Relaxed structures from a DFT study of a neutral Sb atom on Si's site in clean Si(001)-2×1, strained by −1.5% in its plane

They can include metastable forms and reference structures, such as a clean host or a free molecule. Learned potentials proposed many of the starting structures, and made any amorphous part.

A slab (H32SbSi223, net moment 1 μB), relaxed in r2SCAN+rVV10 with the first 64 atoms held:
256
Lattice="15.1441 0 0 0 15.1441 0 0 0 32.5" pbc="T T F"
H 1.122 1.893 6
H 2.664 1.893 6
H 4.908 1.893 6
H 6.45 1.893 6
H 8.694 1.893 6
H 10.236 1.893 6
H 12.48 1.893 6
H 14.022 1.893 6
H 1.122 5.679 6
H 2.664 5.679 6
H 4.908 5.679 6
H 6.45 5.679 6
H 8.694 5.679 6
H 10.236 5.679 6
H 12.48 5.679 6
H 14.022 5.679 6
H 1.122 9.465 6
H 2.664 9.465 6
H 4.908 9.465 6
H 6.45 9.465 6
H 8.694 9.465 6
H 10.236 9.465 6
H 12.48 9.465 6
H 14.022 9.465 6
H 1.122 13.251 6
H 2.664 13.251 6
H 4.908 13.251 6
H 6.45 13.251 6
H 8.694 13.251 6
H 10.236 13.251 6
H 12.48 13.251 6
H 14.022 13.251 6
Si 0 1.893 6.98
Si 3.786 1.893 6.98
Si 7.572 1.893 6.98
Si 11.358 1.893 6.98
Si 0 5.679 6.98
Si 3.786 5.679 6.98
Si 7.572 5.679 6.98
Si 11.358 5.679 6.98
Si 0 9.465 6.98
Si 3.786 9.465 6.98
Si 7.572 9.465 6.98
Si 11.358 9.465 6.98
Si 0 13.251 6.98
Si 3.786 13.251 6.98
Si 7.572 13.251 6.98
Si 11.358 13.251 6.98
Si 0 0 8.354
Si 3.786 0 8.354
Si 7.572 0 8.354
Si 11.358 0 8.354
Si 0 3.786 8.354
Si 3.786 3.786 8.354
Si 7.572 3.786 8.354
Si 11.358 3.786 8.354
Si 0 7.572 8.354
Si 3.786 7.572 8.354
Si 7.572 7.572 8.354
Si 11.358 7.572 8.354
Si 0 11.358 8.354
Si 3.786 11.358 8.354
Si 7.572 11.358 8.354
Si 11.358 11.358 8.354
Si 1.893 0 9.722
Si 5.679 0 9.73
Si 9.465 0 9.722
Si 13.251 0 9.73
Si 1.893 3.786 9.723
Si 5.679 3.786 9.73
Si 9.465 3.786 9.722
Si 13.251 3.786 9.73
Si 1.893 7.572 9.722
Si 5.679 7.572 9.73
Si 9.465 7.572 9.722
Si 13.251 7.572 9.73
Si 1.893 11.358 9.723
Si 5.679 11.358 9.73
Si 9.465 11.358 9.722
Si 13.251 11.358 9.73
Si 1.893 1.893 11.093
Si 5.679 1.893 11.106
Si 9.465 1.893 11.093
Si 13.251 1.893 11.106
Si 1.893 5.679 11.092
Si 5.679 5.679 11.107
Si 9.465 5.679 11.092
Si 13.251 5.679 11.106
Si 1.893 9.465 11.093
Si 5.679 9.465 11.106
Si 9.465 9.465 11.092
Si 13.251 9.465 11.106
Si 1.893 13.252 11.093
Si 5.679 13.251 11.106
Si 9.465 13.251 11.092
Si 13.251 13.251 11.106
Si 0.008 1.893 12.473
Si 3.779 1.893 12.474
Si 7.58 1.893 12.473
Si 11.35 1.893 12.473
Si 0.008 5.679 12.472
Si 3.778 5.679 12.474
Si 7.58 5.679 12.474
Si 11.35 5.679 12.473
Si 0.008 9.464 12.472
Si 3.778 9.465 12.474
Si 7.58 9.465 12.473
Si 11.35 9.465 12.473
Si 0.008 13.251 12.473
Si 3.779 13.252 12.474
Si 7.58 13.251 12.473
Si 11.35 13.251 12.473
Si 0.009 0 13.847
Si 3.772 0 13.848
Si 7.582 0 13.848
Si 11.341 0 13.847
Si 0.017 3.786 13.846
Si 3.777 3.786 13.848
Si 7.589 3.786 13.847
Si 11.348 3.787 13.848
Si 0.009 7.572 13.847
Si 3.77 7.572 13.849
Si 7.581 7.572 13.848
Si 11.34 7.572 13.847
Si 0.017 11.357 13.846
Si 3.777 11.359 13.848
Si 7.589 11.358 13.847
Si 11.348 11.358 13.848
Si 1.89 0 15.245
Si 5.677 0 15.199
Si 9.461 0 15.249
Si 13.246 0 15.195
Si 1.897 3.787 15.248
Si 5.684 3.786 15.195
Si 9.469 3.786 15.249
Si 13.257 3.786 15.194
Si 1.888 7.572 15.248
Si 5.674 7.572 15.197
Si 9.46 7.572 15.249
Si 13.245 7.572 15.194
Si 1.897 11.358 15.248
Si 5.684 11.358 15.195
Si 9.469 11.358 15.249
Si 13.256 11.358 15.194
Si 1.894 1.892 16.63
Si 5.683 1.895 16.562
Si 9.466 1.893 16.634
Si 13.251 1.894 16.559
Si 1.893 5.679 16.634
Si 5.678 5.678 16.56
Si 9.462 5.679 16.634
Si 13.25 5.679 16.557
Si 1.893 9.465 16.633
Si 5.678 9.467 16.56
Si 9.462 9.465 16.634
Si 13.25 9.465 16.557
Si 5.683 13.249 16.562
Si 1.894 13.252 16.63
Si 9.466 13.251 16.634
Si 13.251 13.25 16.558
Si 3.824 1.893 17.968
Si 7.538 1.897 17.975
Si 11.397 1.893 17.97
Si 15.107 1.891 17.967
Si 3.823 5.68 17.971
Si 7.532 5.677 17.973
Si 11.395 5.677 17.968
Si 15.104 5.679 17.969
Si 3.823 9.464 17.971
Si 7.532 9.468 17.973
Si 11.395 9.466 17.969
Si 15.104 9.466 17.969
Si 7.538 13.248 17.975
Si 11.397 13.25 17.97
Si 3.824 13.25 17.968
Si 15.107 13.254 17.967
Si 3.866 0 19.34
Si 7.54 0 19.344
Si 11.443 -0.001 19.342
Si 15.109 0 19.346
Si 3.823 3.785 19.343
Si 11.388 3.786 19.345
Si 15.065 3.783 19.339
Si 3.869 7.572 19.348
Si 7.528 7.572 19.343
Si 11.435 7.572 19.34
Si 15.11 7.572 19.343
Si 3.822 11.359 19.342
Si 11.388 11.358 19.346
Si 15.065 11.362 19.34
Si 7.497 3.789 19.356
Si 7.497 11.356 19.355
Si 1.921 0 20.601
Si 9.497 0 20.599
Si 1.867 3.786 20.599
Si 9.444 3.795 20.622
Si 1.92 7.572 20.602
Si 9.487 7.572 20.593
Si 9.444 11.348 20.623
Si 1.867 11.359 20.599
Si 5.705 0 20.823
Si 13.279 0 20.833
Si 5.649 3.787 20.832
Si 13.224 3.776 20.82
Si 5.705 7.572 20.839
Si 13.275 7.573 20.823
Si 5.648 11.357 20.831
Si 13.223 11.368 20.82
Si 1.891 1.894 21.951
Si 9.466 1.888 21.956
Si 1.893 5.677 21.952
Si 9.429 5.7 21.959
Si 9.429 9.444 21.959
Si 1.893 9.467 21.951
Si 1.891 13.251 21.952
Si 9.466 13.255 21.957
Si 5.672 1.889 22.238
Si 13.246 1.893 22.249
Si 13.267 5.672 22.225
Si 13.266 9.473 22.224
Si 5.672 13.256 22.238
Si 13.246 13.251 22.249
Si 5.682 5.675 22.252
Si 5.682 9.47 22.252
Si 3.681 1.782 23.506
Si 11.253 1.768 23.519
Si 0.1 2.004 23.505
Si 7.667 1.984 23.499
Si 0.103 5.56 23.507
Si 7.684 5.592 23.498
Si 11.261 5.706 23.464
Si 3.684 5.791 23.506
Si 3.683 9.356 23.504
Si 11.26 9.44 23.464
Si 0.104 9.581 23.505
Si 7.684 9.552 23.498
Si 0.1 13.137 23.506
Si 7.666 13.159 23.499
Si 3.681 13.366 23.507
Si 11.253 13.377 23.519
Si 0.99 -0.001 24.247
Si 2.792 3.787 24.249
Si 0.985 7.571 24.246
Si 2.792 11.36 24.249
Si 8.568 -0.001 24.252
Si 10.31 3.745 24.253
Si 10.309 11.401 24.253
Si 10.615 7.573 24.7
Si 3.2 0.002 25.004
Si 10.778 0.001 25.026
Si 0.579 3.781 25.008
Si 8.103 3.78 24.967
Si 3.196 7.574 24.998
Si 0.58 11.359 25.007
Si 8.103 11.363 24.968
Sb 8.02 7.572 25.153

A slab (H32SbSi223, net moment 1 μB), relaxed in r2SCAN+rVV10 with the first 64 atoms held:
256
Lattice="15.1441 0 0 0 15.1441 0 0 0 32.5" pbc="T T F"
H 1.122 1.893 6
H 2.664 1.893 6
H 4.908 1.893 6
H 6.45 1.893 6
H 8.694 1.893 6
H 10.236 1.893 6
H 12.48 1.893 6
H 14.022 1.893 6
H 1.122 5.679 6
H 2.664 5.679 6
H 4.908 5.679 6
H 6.45 5.679 6
H 8.694 5.679 6
H 10.236 5.679 6
H 12.48 5.679 6
H 14.022 5.679 6
H 1.122 9.465 6
H 2.664 9.465 6
H 4.908 9.465 6
H 6.45 9.465 6
H 8.694 9.465 6
H 10.236 9.465 6
H 12.48 9.465 6
H 14.022 9.465 6
H 1.122 13.251 6
H 2.664 13.251 6
H 4.908 13.251 6
H 6.45 13.251 6
H 8.694 13.251 6
H 10.236 13.251 6
H 12.48 13.251 6
H 14.022 13.251 6
Si 0 1.893 6.98
Si 3.786 1.893 6.98
Si 7.572 1.893 6.98
Si 11.358 1.893 6.98
Si 0 5.679 6.98
Si 3.786 5.679 6.98
Si 7.572 5.679 6.98
Si 11.358 5.679 6.98
Si 0 9.465 6.98
Si 3.786 9.465 6.98
Si 7.572 9.465 6.98
Si 11.358 9.465 6.98
Si 0 13.251 6.98
Si 3.786 13.251 6.98
Si 7.572 13.251 6.98
Si 11.358 13.251 6.98
Si 0 0 8.354
Si 3.786 0 8.354
Si 7.572 0 8.354
Si 11.358 0 8.354
Si 0 3.786 8.354
Si 3.786 3.786 8.354
Si 7.572 3.786 8.354
Si 11.358 3.786 8.354
Si 0 7.572 8.354
Si 3.786 7.572 8.354
Si 7.572 7.572 8.354
Si 11.358 7.572 8.354
Si 0 11.358 8.354
Si 3.786 11.358 8.354
Si 7.572 11.358 8.354
Si 11.358 11.358 8.354
Si 1.893 0 9.722
Si 5.679 0 9.73
Si 9.465 0 9.722
Si 13.251 0 9.73
Si 1.893 3.786 9.723
Si 5.679 3.786 9.73
Si 9.465 3.786 9.722
Si 13.251 3.786 9.73
Si 1.893 7.572 9.722
Si 5.679 7.572 9.73
Si 9.465 7.572 9.722
Si 13.251 7.572 9.73
Si 1.893 11.358 9.723
Si 5.679 11.358 9.73
Si 9.465 11.358 9.722
Si 13.251 11.358 9.73
Si 1.893 1.892 11.092
Si 5.679 1.893 11.106
Si 9.465 1.893 11.092
Si 13.251 1.893 11.106
Si 1.893 5.679 11.093
Si 5.679 5.679 11.106
Si 9.465 5.679 11.093
Si 13.251 5.679 11.106
Si 1.893 9.465 11.093
Si 5.679 9.465 11.107
Si 9.465 9.465 11.093
Si 13.251 9.465 11.107
Si 1.893 13.252 11.093
Si 5.679 13.251 11.106
Si 9.465 13.251 11.092
Si 13.251 13.251 11.106
Si 0.008 1.892 12.473
Si 3.778 1.893 12.473
Si 7.58 1.893 12.473
Si 11.35 1.893 12.473
Si 0.008 5.679 12.474
Si 3.778 5.68 12.473
Si 7.58 5.679 12.473
Si 11.35 5.679 12.474
Si 0.008 9.465 12.474
Si 3.778 9.465 12.473
Si 7.581 9.465 12.474
Si 11.35 9.465 12.474
Si 0.008 13.252 12.473
Si 3.778 13.252 12.473
Si 7.58 13.251 12.473
Si 11.35 13.252 12.473
Si 0.013 0 13.848
Si 3.777 0 13.847
Si 7.589 0 13.847
Si 11.348 0 13.848
Si 0.01 3.785 13.847
Si 3.769 3.786 13.847
Si 7.582 3.785 13.848
Si 11.341 3.786 13.847
Si 0.017 7.572 13.848
Si 3.777 7.572 13.848
Si 7.591 7.572 13.848
Si 11.35 7.572 13.848
Si 0.01 11.359 13.847
Si 3.769 11.358 13.847
Si 7.582 11.358 13.848
Si 11.341 11.359 13.847
Si 1.896 0 15.245
Si 5.684 0 15.195
Si 9.469 0 15.249
Si 13.252 0 15.199
Si 1.889 3.786 15.248
Si 5.674 3.786 15.194
Si 9.461 3.786 15.249
Si 13.247 3.784 15.194
Si 1.898 7.572 15.249
Si 5.685 7.572 15.195
Si 9.471 7.572 15.249
Si 13.256 7.572 15.197
Si 1.889 11.358 15.248
Si 5.674 11.359 15.194
Si 9.461 11.358 15.249
Si 13.247 11.36 15.194
Si 1.89 1.891 16.63
Si 5.679 1.893 16.559
Si 9.464 1.893 16.634
Si 13.247 1.894 16.563
Si 1.894 5.679 16.633
Si 5.681 5.679 16.558
Si 9.469 5.678 16.634
Si 13.254 5.675 16.558
Si 1.894 9.466 16.633
Si 5.682 9.466 16.558
Si 9.469 9.466 16.634
Si 13.254 9.469 16.557
Si 13.246 13.25 16.563
Si 1.89 13.253 16.63
Si 5.679 13.251 16.559
Si 9.464 13.251 16.634
Si 3.821 1.89 17.966
Si 7.533 1.894 17.971
Si 11.391 1.896 17.977
Si 15.105 1.892 17.969
Si 3.826 5.677 17.969
Si 7.537 5.678 17.97
Si 11.401 5.673 17.969
Si 15.108 5.68 17.971
Si 3.826 9.466 17.969
Si 7.537 9.467 17.97
Si 11.401 9.471 17.969
Si 15.108 9.465 17.971
Si 11.391 13.248 17.977
Si 3.821 13.253 17.966
Si 7.533 13.251 17.971
Si 15.105 13.252 17.969
Si 3.817 0 19.344
Si 7.485 0 19.344
Si 11.387 0 19.347
Si 15.059 0 19.345
Si 3.865 3.781 19.34
Si 7.541 3.786 19.346
Si 15.108 3.785 19.343
Si 3.824 7.572 19.341
Si 7.499 7.572 19.342
Si 11.413 7.572 19.33
Si 15.065 7.572 19.346
Si 3.865 11.362 19.34
Si 7.541 11.359 19.346
Si 15.108 11.36 19.343
Si 11.432 3.787 19.357
Si 11.432 11.357 19.357
Si 1.862 0 20.602
Si 9.429 0.001 20.603
Si 1.919 3.785 20.599
Si 9.485 3.794 20.625
Si 1.871 7.572 20.601
Si 9.46 7.573 20.579
Si 1.919 11.359 20.599
Si 9.484 11.351 20.625
Si 5.645 0 20.83
Si 13.218 0 20.83
Si 5.706 3.777 20.82
Si 13.281 3.785 20.831
Si 5.656 7.571 20.823
Si 13.228 7.572 20.834
Si 5.706 11.367 20.82
Si 13.281 11.359 20.831
Si 9.506 5.707 21.948
Si 9.505 9.438 21.949
Si 1.892 1.894 21.952
Si 9.459 1.889 21.964
Si 1.897 5.678 21.951
Si 1.897 9.466 21.951
Si 1.892 13.25 21.952
Si 9.46 13.256 21.964
Si 5.679 1.891 22.248
Si 13.252 1.89 22.245
Si 5.666 5.672 22.226
Si 13.253 5.674 22.245
Si 5.666 9.472 22.227
Si 13.253 9.469 22.245
Si 5.679 13.253 22.247
Si 13.252 13.253 22.245
Si 7.686 5.702 23.438
Si 7.685 9.44 23.439
Si 0.102 1.779 23.509
Si 7.667 1.754 23.525
Si 3.682 2.006 23.507
Si 11.258 1.993 23.511
Si 3.685 5.562 23.508
Si 11.254 5.599 23.5
Si 0.105 5.79 23.503
Si 0.105 9.352 23.504
Si 11.254 9.546 23.5
Si 3.685 9.583 23.508
Si 3.682 13.139 23.507
Si 11.257 13.152 23.511
Si 0.103 13.362 23.509
Si 7.667 13.388 23.524
Si 2.794 0.001 24.25
Si 8.604 3.732 24.237
Si 0.993 3.785 24.249
Si 2.803 7.573 24.247
Si 0.994 11.356 24.25
Si 8.602 11.409 24.236
Si 10.357 0.001 24.263
Si 10.768 7.572 24.638
Si 0.583 -0.001 25.005
Si 8.145 -0.001 25.037
Si 3.206 3.784 25.008
Si 10.801 3.793 24.976
Si 0.591 7.571 24.998
Si 3.206 11.361 25.009
Si 10.8 11.352 24.975
Sb 8.175 7.571 25.184

A slab (H32SbSi223, net moment 1 μB), relaxed in r2SCAN+rVV10 with the first 64 atoms held:
256
Lattice="15.1441 0 0 0 15.1441 0 0 0 32.5" pbc="T T F"
H 1.122 1.893 6
H 2.664 1.893 6
H 4.908 1.893 6
H 6.45 1.893 6
H 8.694 1.893 6
H 10.236 1.893 6
H 12.48 1.893 6
H 14.022 1.893 6
H 1.122 5.679 6
H 2.664 5.679 6
H 4.908 5.679 6
H 6.45 5.679 6
H 8.694 5.679 6
H 10.236 5.679 6
H 12.48 5.679 6
H 14.022 5.679 6
H 1.122 9.465 6
H 2.664 9.465 6
H 4.908 9.465 6
H 6.45 9.465 6
H 8.694 9.465 6
H 10.236 9.465 6
H 12.48 9.465 6
H 14.022 9.465 6
H 1.122 13.251 6
H 2.664 13.251 6
H 4.908 13.251 6
H 6.45 13.251 6
H 8.694 13.251 6
H 10.236 13.251 6
H 12.48 13.251 6
H 14.022 13.251 6
Si 0 1.893 6.98
Si 3.786 1.893 6.98
Si 7.572 1.893 6.98
Si 11.358 1.893 6.98
Si 0 5.679 6.98
Si 3.786 5.679 6.98
Si 7.572 5.679 6.98
Si 11.358 5.679 6.98
Si 0 9.465 6.98
Si 3.786 9.465 6.98
Si 7.572 9.465 6.98
Si 11.358 9.465 6.98
Si 0 13.251 6.98
Si 3.786 13.251 6.98
Si 7.572 13.251 6.98
Si 11.358 13.251 6.98
Si 0 0 8.354
Si 3.786 0 8.354
Si 7.572 0 8.354
Si 11.358 0 8.354
Si 0 3.786 8.354
Si 3.786 3.786 8.354
Si 7.572 3.786 8.354
Si 11.358 3.786 8.354
Si 0 7.572 8.354
Si 3.786 7.572 8.354
Si 7.572 7.572 8.354
Si 11.358 7.572 8.354
Si 0 11.358 8.354
Si 3.786 11.358 8.354
Si 7.572 11.358 8.354
Si 11.358 11.358 8.354
Si 1.893 0 9.722
Si 5.679 0 9.73
Si 9.465 0 9.722
Si 13.251 0 9.729
Si 1.893 3.786 9.722
Si 5.679 3.786 9.73
Si 9.465 3.786 9.722
Si 13.251 3.786 9.73
Si 1.893 7.572 9.723
Si 5.679 7.572 9.73
Si 9.465 7.572 9.722
Si 13.251 7.572 9.73
Si 1.893 11.358 9.722
Si 5.679 11.358 9.73
Si 9.465 11.358 9.722
Si 13.251 11.358 9.73
Si 1.893 1.893 11.093
Si 5.68 1.893 11.106
Si 9.465 1.893 11.093
Si 13.251 1.893 11.107
Si 1.893 5.679 11.092
Si 5.679 5.679 11.106
Si 9.465 5.679 11.092
Si 13.251 5.679 11.106
Si 1.893 9.465 11.093
Si 5.679 9.465 11.106
Si 9.465 9.465 11.093
Si 13.251 9.465 11.107
Si 1.893 13.251 11.092
Si 5.679 13.251 11.106
Si 9.465 13.251 11.092
Si 13.25 13.251 11.105
Si 0.008 1.893 12.474
Si 3.779 1.893 12.473
Si 7.581 1.892 12.474
Si 11.35 1.893 12.474
Si 0.008 5.678 12.473
Si 3.778 5.679 12.473
Si 7.581 5.679 12.473
Si 11.35 5.679 12.474
Si 0.008 9.465 12.474
Si 3.778 9.465 12.473
Si 7.58 9.465 12.474
Si 11.35 9.466 12.474
Si 0.007 13.251 12.47
Si 3.779 13.252 12.473
Si 7.58 13.251 12.473
Si 11.349 13.252 12.473
Si 3.772 0.001 13.848
Si 7.582 -0.001 13.848
Si 11.34 0 13.848
Si 0.016 3.786 13.848
Si 3.777 3.786 13.848
Si 7.591 3.786 13.848
Si 11.349 3.786 13.849
Si 0.009 7.571 13.847
Si 3.769 7.572 13.847
Si 7.582 7.571 13.848
Si 11.341 7.572 13.848
Si 0.014 11.36 13.847
Si 3.777 11.359 13.847
Si 7.589 11.358 13.848
Si 11.347 11.359 13.848
Si 0.01 15.141 13.845
Si 5.677 0 15.198
Si 1.898 3.786 15.248
Si 5.685 3.785 15.195
Si 13.255 3.786 15.198
Si 1.889 7.572 15.247
Si 5.674 7.572 15.195
Si 9.46 7.572 15.249
Si 13.246 7.571 15.194
Si 1.895 11.362 15.244
Si 5.684 11.36 15.194
Si 9.469 11.36 15.25
Si 13.253 11.36 15.197
Si 1.89 15.142 15.245
Si 13.248 15.141 15.193
Si 9.46 0 15.25
Si 9.47 3.785 15.25
Si 1.891 1.891 16.629
Si 5.685 1.894 16.562
Si 9.468 1.893 16.636
Si 13.254 1.888 16.556
Si 1.893 5.679 16.634
Si 5.68 5.678 16.558
Si 9.468 5.679 16.635
Si 13.249 5.68 16.561
Si 1.885 9.469 16.625
Si 5.677 9.467 16.556
Si 9.463 9.465 16.633
Si 13.246 9.464 16.557
Si 1.898 13.252 16.634
Si 5.681 13.251 16.562
Si 9.465 13.252 16.637
Si 13.251 13.252 16.562
Si 3.823 1.885 17.963
Si 7.539 1.894 17.979
Si 11.403 1.884 17.968
Si 15.108 1.891 17.969
Si 3.826 5.679 17.97
Si 7.535 5.676 17.971
Si 11.396 5.68 17.976
Si 15.105 5.677 17.97
Si 3.816 9.477 17.958
Si 7.53 9.469 17.969
Si 11.393 9.46 17.972
Si 15.101 9.466 17.966
Si 3.829 13.254 17.976
Si 7.535 13.254 17.975
Si 11.395 13.255 17.975
Si 15.111 13.253 17.967
Si 15.115 -0.001 19.344
Si 3.815 3.777 19.335
Si 11.407 3.777 19.337
Si 15.06 3.783 19.344
Si 3.847 7.585 19.327
Si 7.533 7.573 19.337
Si 15.092 7.573 19.339
Si 3.824 11.359 19.348
Si 7.492 11.358 19.348
Si 11.395 11.356 19.34
Si 15.067 11.36 19.339
Si 3.878 0.003 19.352
Si 7.546 0 19.353
Si 11.438 0 19.357
Si 7.503 3.79 19.355
Si 11.427 7.572 19.357
Si 1.928 0 20.603
Si 9.493 0.01 20.625
Si 1.864 3.778 20.599
Si 9.461 3.76 20.603
Si 1.903 7.576 20.592
Si 9.472 7.578 20.619
Si 1.867 11.359 20.602
Si 9.442 11.358 20.599
Si 5.72 0.011 20.84
Si 13.289 0 20.83
Si 5.644 3.754 20.819
Si 13.226 3.781 20.835
Si 5.691 7.609 20.801
Si 13.271 7.565 20.839
Si 5.653 11.363 20.838
Si 13.227 11.362 20.82
Si 1.857 5.68 21.935
Si 9.579 5.662 21.917
Si 1.892 9.463 21.949
Si 1.907 1.89 21.96
Si 9.505 1.894 21.985
Si 9.468 9.474 21.965
Si 9.471 13.245 21.953
Si 1.901 13.251 21.955
Si 5.521 5.695 22.146
Si 13.257 1.887 22.247
Si 13.26 9.473 22.232
Si 13.26 13.248 22.239
Si 5.714 1.892 22.279
Si 13.237 5.672 22.257
Si 5.679 9.47 22.26
Si 5.69 13.258 22.251
Si 3.701 1.78 23.515
Si 11.274 1.819 23.513
Si 0.108 2.003 23.504
Si 7.724 2.004 23.541
Si 0.088 5.562 23.506
Si 11.255 5.72 23.538
Si 3.617 5.802 23.504
Si 3.675 9.352 23.508
Si 11.274 9.379 23.504
Si 0.102 9.579 23.506
Si 7.678 9.648 23.526
Si 0.108 13.139 23.505
Si 7.688 13.152 23.509
Si 3.693 13.368 23.511
Si 11.269 13.36 23.502
Sb 7.637 5.549 23.622
Si 0.982 7.57 24.246
Si 8.611 15.137 24.23
Si 0.998 0 24.251
Si 2.783 3.774 24.25
Si 8.703 7.75 24.327
Si 2.799 11.364 24.251
Si 10.363 11.373 24.251
Si 10.606 3.753 24.617
Si 3.209 0 25.01
Si 10.811 0.004 24.975
Si 0.575 3.783 25.004
Si 3.191 7.579 25.018
Si 10.901 7.577 24.997
Si 0.588 11.359 25.002
Si 8.154 11.404 25.036
Si 8.279 3.597 25.251
